Relaxed surfaces of Cs2NaTaTe4 (Fddd)

Miller indices refer to the conventional cell with roughly a = 7.2 Å, b = 14.5 Å, c = 26.2 Å. A slab's termination, or an adsorbate's site, needn't be the most stable one. Unless it was free, the lattice is the bulk crystal's, which may come from another functional.

A (123) slab (32 Cs, 16 Na, 16 Ta and 64 Te atoms), relaxed in r2SCAN+rVV10 with the first 38 atoms held:
128
Lattice="16.9768 0 0 7.8813 18.5018 0 0 0 37.1342" pbc="T T F"
Te 10.004 5.335 16.019
Te 8.134 9.146 16.014
Te 5.758 5.535 16.286
Te 18.493 4.816 16.408
Te 16.117 1.205 16.681
Te 14.247 5.016 16.675
Te 20.057 9.937 17.07
Cs 16.622 8.171 17.258
Cs 5.86 12.797 17.258
Ta 16.37 3.695 17.457
Na 5.607 8.32 17.457
Na 11.822 12.946 17.457
Ta 18.037 17.571 17.457
Cs 11.57 8.469 17.656
Cs 17.784 13.095 17.656
Te 14.349 11.329 17.845
Te 10.408 1.559 18.234
Te 20.16 16.25 18.239
Te 15.913 16.45 18.506
Te 11.671 15.731 18.628
Te 9.295 12.12 18.9
Te 7.425 15.931 18.895
Te 5.354 2.351 19.29
Cs 1.919 0.585 19.478
Cs 8.134 5.21 19.478
Na 7.881 0.734 19.677
Na 14.096 5.359 19.677
Ta 20.31 9.985 19.677
Ta 9.548 14.61 19.677
Cs 13.843 0.883 19.876
Cs 3.081 5.508 19.876
Te 16.623 3.742 20.065
Te 5.457 8.663 20.459
Te 20.563 12.474 20.454
Te 18.187 8.864 20.726
Te 13.945 8.144 20.848
Te 11.569 4.534 21.12
Te 9.699 8.345 21.115
Te 13.696 3.28 8.344
Cs 14.755 6.961 8.506
Te 16.953 9.803 9.716
Na 16.461 3.185 9.932
Te 18.08 5.714 9.911
Te 4.117 8.639 9.963
Cs 19.813 12.207 9.951
Te 22.75 14.556 10.318
Ta 18.69 8.105 10.735
Ta 12.942 3.394 10.826
Cs 7.885 17.651 10.796
Te 10.623 2.286 11.246
Cs 20.11 17.451 11.464
Te 12.825 5.899 11.629
Te 2.014 2.063 11.945
Te 11.321 16.533 12.051
Te 6.18 1.262 12.152
Te 14.751 2.037 12.198
Na 10.145 13.813 12.262
Cs 4.247 5.066 12.449
Te 7.681 6.667 12.631
Na 16.356 10.047 12.682
Na 10.15 4.866 12.821
Ta 3.871 0.469 12.925
Ta 22.721 14.28 12.903
Cs 10.592 9.176 12.979
Cs 16.135 5.47 13.381
Te 18.703 8.191 13.364
Cs 5.182 9.685 13.491
Te 7.716 12.744 13.71
Te 20.46 13.192 13.663
Te 22.952 16.648 14
Te 16.169 12.645 14.257
Te 14.066 8.883 14.416
Te 11.912 12.551 14.465
Cs 14.2 15.972 14.847
Te 17.81 17.537 14.84
Na 1.4 2.134 14.909
Cs 12.497 2.075 15.12
Ta 7.883 6.653 15.238
Ta 14.134 11.363 15.232
Na 20.31 15.802 15.252
Cs 9.34 16.02 15.525
Te 3.883 0.491 15.558
Cs 7.383 2.11 15.642
Cs 12.321 11.57 21.493
Te 15.82 13.188 21.576
Cs 18.245 16.162 21.61
Ta 5.569 2.316 21.902
Ta 11.82 7.027 21.896
Na 7.275 16.379 21.882
Cs 7.207 11.605 22.014
Na 18.303 11.546 22.225
Te 9.774 14.645 22.294
Cs 13.384 16.21 22.287
Te 7.791 1.128 22.669
Te 5.638 4.796 22.718
Te 3.534 1.034 22.877
Te 21.61 15.533 23.135
Te 11.987 0.936 23.424
Te 16.22 0.488 23.472
Cs 14.521 3.995 23.644
Te 17.977 5.489 23.77
Cs 3.569 8.21 23.753
Cs 9.111 4.504 24.155
Ta 15.832 13.211 24.209
Ta 21.841 17.902 24.231
Na 9.554 8.813 24.313
Na 3.347 3.633 24.452
Te 12.022 7.012 24.503
Cs 15.456 8.614 24.685
Te 21.929 11.642 24.936
Na 17.44 18.368 24.872
Te 13.523 12.417 24.982
Te 16.264 15.648 25.083
Te 17.689 11.616 25.189
Te 6.878 7.781 25.505
Cs 7.475 14.73 25.67
Te 9.08 11.393 25.888
Ta 6.762 10.285 26.308
Cs 19.699 14.531 26.338
Ta 17.99 5.575 26.399
Te 21.811 17.626 26.816
Cs 16.867 1.472 27.183
Te 15.586 5.041 27.171
Te 18.601 7.965 27.223
Na 20.219 10.494 27.202
Te 2.75 3.877 27.418
Cs 4.948 6.718 28.628
Te 6.007 10.399 28.79

A (121) slab (20 Cs, 10 Na, 10 Ta and 40 Te atoms), relaxed in r2SCAN+rVV10 with the first 44 atoms held:
80
Lattice="13.6114 0 0 -3.7814 20.2669 0 0 0 31.5458" pbc="T T F"
Te 7.959 19.847 12.504
Te 3.044 9.24 12.947
Te 3.822 5.067 12.952
Te 5.063 15.334 13.095
Na 12.666 2.363 13.245
Ta 4.915 7.43 13.245
Ta 10.775 12.497 13.245
Na 3.024 17.563 13.245
Te 10.628 4.593 13.395
Te -0.965 10.687 13.544
Te -1.743 14.86 13.538
Te 7.731 0.079 13.987
Cs 9.515 8.288 14.163
Cs 1.764 13.355 14.163
Cs 7.121 3.868 14.855
Cs -2.521 19.068 14.855
Te 8.905 12.077 15.031
Te 3.99 1.47 15.474
Te 0.986 17.564 15.48
Te 6.008 7.563 15.623
Ta 11.721 4.727 15.773
Na 3.97 9.793 15.773
Na 9.83 14.86 15.773
Ta 2.079 19.927 15.773
Te 7.792 17.09 15.923
Te -0.02 2.916 16.072
Te -0.798 7.09 16.066
Te 4.895 12.576 16.515
Cs 10.46 0.518 16.691
Cs 2.709 5.585 16.691
Cs -1.576 11.298 17.383
Cs 4.284 16.365 17.383
Te 9.85 4.307 17.559
Te 1.931 9.793 18.008
Te 1.154 13.967 18.002
Te 3.172 20.06 18.15
Na 4.915 2.023 18.301
Na 10.775 7.09 18.301
Ta 3.024 12.156 18.301
Ta 8.885 17.223 18.301
Te 8.737 9.32 18.451
Te -2.856 15.413 18.599
Te -3.634 19.586 18.593
Te 5.84 4.806 19.042
Te 12.044 0.435 8.342
Na 8.593 17.693 8.497
Te 6.077 15.888 9.091
Cs -0.669 14.873 9.896
Cs 5.114 19.781 10.13
Te 2.888 13.129 10.164
Te -2.413 18.262 10.31
Te 2.249 17.286 10.375
Ta 13.399 0.095 10.529
Ta 4.072 15.409 10.67
Te 9.813 12.409 10.85
Te 1.133 2.265 11.026
Na 1.131 10.868 11.272
Te 6.795 7.73 11.527
Cs 4.261 0.369 11.706
Cs 6.181 11.603 12.091
Cs 8.518 16.051 12.161
Cs 0.419 6.372 12.364
Cs -0.231 18.282 19.182
Cs 5.282 8.603 19.385
Cs 7.619 13.05 19.454
Cs -0.291 4.018 19.839
Te 7.004 16.923 20.019
Na -0.943 13.785 20.274
Te 2.837 2.122 20.519
Te 3.987 12.244 20.696
Ta 9.728 9.244 20.876
Ta 4.182 4.291 21.017
Te 2.601 6.391 21.236
Te 11.551 7.367 21.17
Cs 8.686 4.872 21.416
Te 10.912 11.524 21.382
Cs 0.858 9.78 21.649
Te 7.722 8.765 22.455
Na 5.206 6.96 23.049
Te 5.537 3.952 23.204

A (121) slab (20 Cs, 10 Na, 10 Ta and 40 Te atoms), relaxed in r2SCAN+rVV10 with the first 43 atoms held:
80
Lattice="13.6114 0 0 -3.7814 20.2669 0 0 0 31.3957" pbc="T T F"
Te 1.931 9.793 12.802
Te 1.154 13.967 12.796
Te 3.172 20.06 12.945
Na 4.915 2.023 13.095
Na 10.775 7.09 13.095
Ta 3.024 12.156 13.095
Ta 8.885 17.223 13.095
Te 8.737 9.32 13.245
Te -2.856 15.413 13.394
Te -3.634 19.586 13.388
Te 5.84 4.806 13.837
Cs 7.624 13.015 14.013
Cs -0.127 18.081 14.013
Cs -0.631 3.528 14.705
Cs 5.23 8.595 14.705
Te 7.014 16.804 14.881
Te 2.877 2.023 15.33
Te 2.099 6.196 15.324
Te 4.117 12.29 15.473
Ta 3.97 4.386 15.623
Ta 9.83 9.453 15.623
Na 2.079 14.52 15.623
Na 7.939 19.586 15.623
Te 9.682 1.549 15.773
Te 11.701 7.643 15.921
Te 10.923 11.816 15.916
Te 3.004 17.302 16.364
Cs 8.57 5.245 16.541
Cs 0.819 10.311 16.541
Cs 6.175 0.825 17.232
Cs 10.145 16.025 17.232
Te 7.959 9.034 17.409
Te 0.04 14.52 17.858
Te -0.737 18.693 17.852
Te 5.063 4.52 18
Ta 10.775 1.683 18.15
Na 3.024 6.75 18.15
Na 8.885 11.816 18.15
Ta 1.134 16.883 18.15
Te 6.846 14.046 18.301
Te 11.868 4.046 18.443
Te 8.864 20.14 18.449
Te 3.949 9.532 18.892
Te 11.131 3.508 8.463
Te 3.899 19.886 8.859
Cs 1.064 0.158 9.544
Cs 7.609 3.643 9.568
Te 4.346 1.907 10.137
Te 0.391 17.935 10.255
Te -1.153 7.136 10.506
Na -2.312 16.513 10.622
Te 8.071 17.102 10.622
Ta 1.984 20.01 10.559
Ta 11.892 4.584 10.671
Te 0.443 3.274 11.328
Cs 10.439 0.546 11.395
Cs 2.518 6.29 11.385
Te 4.913 12.485 11.384
Cs 4.112 16.383 11.458
Cs -1.436 11.145 12.047
Te 9.995 4.208 12.513
Cs 1.769 2.659 18.869
Cs 5.714 17.692 19.126
Cs 3.392 13.332 19.202
Cs 11.555 9.111 19.505
Te 8.899 1.324 19.94
Na -2.781 18.463 20.089
Te 0.884 6.917 20.38
Te 2.121 16.983 20.544
Ta 7.838 14.017 20.722
Ta 2.319 9.035 20.888
Te 9.685 12.168 21.027
Na 10.708 3.384 21.117
Cs 6.817 9.676 21.185
Te 0.8 11.173 21.183
Te 8.988 16.318 21.227
Cs -0.994 14.561 21.484
Te 5.846 13.524 22.313
Na 3.405 11.675 22.921
Te 3.72 8.645 23.042

A (121) slab (28 Cs, 14 Na, 14 Ta and 56 Te atoms), relaxed in r2SCAN+rVV10 with the first 43 atoms held:
112
Lattice="13.6114 0 0 -3.7814 20.2669 0 0 0 36.4509" pbc="T T F"
Te 2.877 2.023 15.33
Te 2.099 6.196 15.324
Te 4.117 12.29 15.473
Ta 3.97 4.386 15.623
Ta 9.83 9.453 15.623
Na 2.079 14.52 15.623
Na 7.939 19.586 15.623
Te 9.682 1.549 15.773
Te 11.701 7.643 15.921
Te 10.923 11.816 15.916
Te 3.004 17.302 16.364
Cs 8.57 5.245 16.541
Cs 0.819 10.311 16.541
Cs 6.175 0.825 17.232
Cs 10.145 16.025 17.232
Te 7.959 9.034 17.409
Te 0.04 14.52 17.858
Te -0.737 18.693 17.852
Te 5.063 4.52 18
Ta 10.775 1.683 18.15
Na 3.024 6.75 18.15
Na 8.885 11.816 18.15
Ta 1.134 16.883 18.15
Te 6.846 14.046 18.301
Te 11.868 4.046 18.443
Te 8.864 20.14 18.449
Te 3.949 9.532 18.892
Cs 1.764 2.541 19.068
Cs 5.734 17.741 19.068
Cs 11.09 8.255 19.76
Cs 3.339 13.321 19.76
Te 8.905 1.263 19.936
Te 0.986 6.75 20.385
Te 0.208 10.923 20.379
Te 2.227 17.016 20.528
Na 9.83 4.046 20.678
Ta 2.079 9.113 20.678
Ta 7.939 14.18 20.678
Na 0.188 19.246 20.678
Te 7.792 6.276 20.828
Te 9.81 12.369 20.977
Te 9.032 16.543 20.971
Te 4.895 1.762 21.42
Te 11.42 2.752 8.854
Te 3.983 19.752 9.019
Cs 0.844 0.299 9.528
Te 4.347 1.935 9.499
Cs 7.814 3.45 9.825
Te -1.119 6.771 10.106
Te 0.295 17.981 10.197
Ta 1.836 20.096 10.401
Te 8.207 17.234 10.515
Na -2.296 16.519 10.606
Ta 12.156 4.28 10.803
Cs 2.515 6.539 11.295
Te 4.899 12.427 11.346
Cs 4.113 16.47 11.311
Te 0.819 3.324 11.66
Cs 10.164 0.358 11.852
Cs -1.546 11.62 12.186
Na 4.015 2.333 12.499
Te 10.272 4.157 12.68
Te 1.262 14.171 12.739
Na 11.06 7.11 12.814
Te 1.776 9.931 12.823
Te 6.388 0.201 12.895
Ta 8.936 17.26 13.011
Ta 3.004 12.226 13.065
Te 8.817 9.31 13.233
Te 10.705 15.347 13.412
Te -3.54 19.574 13.462
Te 5.764 4.761 13.777
Cs 7.519 13.092 14
Cs -0.075 18.006 13.991
Cs 5.179 8.687 14.552
Te 6.871 16.908 14.6
Cs -0.536 3.434 14.992
Cs 6.816 10.024 20.977
Cs -1.012 15.043 21.581
Cs 4.258 5.432 21.889
Cs 12.103 0.457 22.129
Te 6.13 13.636 22.522
Te -1.894 19.255 22.846
Te 1.188 3.197 23.046
Te 3.291 9.206 23.046
Na 6.931 16.487 23.116
Ta 3.032 1.326 23.237
Na 1.44 11.621 23.183
Te 5.18 18.859 23.225
Ta 8.589 6.485 23.305
Te 10.724 4.974 23.556
Cs -0.627 8.111 23.826
Te 9.128 8.999 23.825
Te 2.208 14.449 23.843
Cs 7.674 2.102 24.139
Cs 1.637 18.202 24.142
Na 6.026 8.612 24.549
Cs 9.595 13.686 24.626
Te 6.67 5.685 24.874
Na 12.586 3.152 25.131
Te -0.881 11.782 25.168
Te 4.079 1.335 25.601
Ta 6.069 18.782 25.683
Ta 0.5 13.91 25.768
Te -1.063 16.009 26.001
Te 7.892 16.918 25.974
Te 10.963 0.817 26.227
Cs 4.997 14.477 26.295
Cs -2.872 19.384 26.505
Te 4.034 18.289 27.222
Na 1.508 16.547 27.825
Te 1.803 13.511 27.978
